Relaxed point defects in BaAcAl6 (Amm2)

Each is one defect in a periodic cell, named by the atoms that it adds and removes. Nearby atoms may have rearranged, and its site needn't be the most stable one. Unless it was free, the lattice is the bulk crystal's, which may come from another functional.

One interstitial H atom (Ac2Al12Ba2H), relaxed in r2SCAN with the lattice free:
17
Lattice="9.0804 2.3267 -9.554 -13.6206 2.3117 9.5504 18.1608 2.3267 -9.554" pbc="T T T"
Al 20.434 4.723 -14.259
Al 18.16 4.748 -12.776
Al 13.652 4.796 -10.18
H 11.353 2.935 -8.934
Al 11.353 4.682 -8.876
Ba 9.115 2.418 -7.486
Ba 13.591 2.418 -7.486
Al 6.813 4.729 -6.198
Al 11.353 4.764 -6.117
Al 6.813 2.452 -4.707
Al 4.573 4.741 -4.679
Al 9.052 4.741 -4.679
Al 4.547 2.421 -3.222
Ac 2.273 4.721 -2.022
Al -0.026 2.469 -0.626
Al -2.267 2.341 0.645
Ac -11.348 2.433 7.629
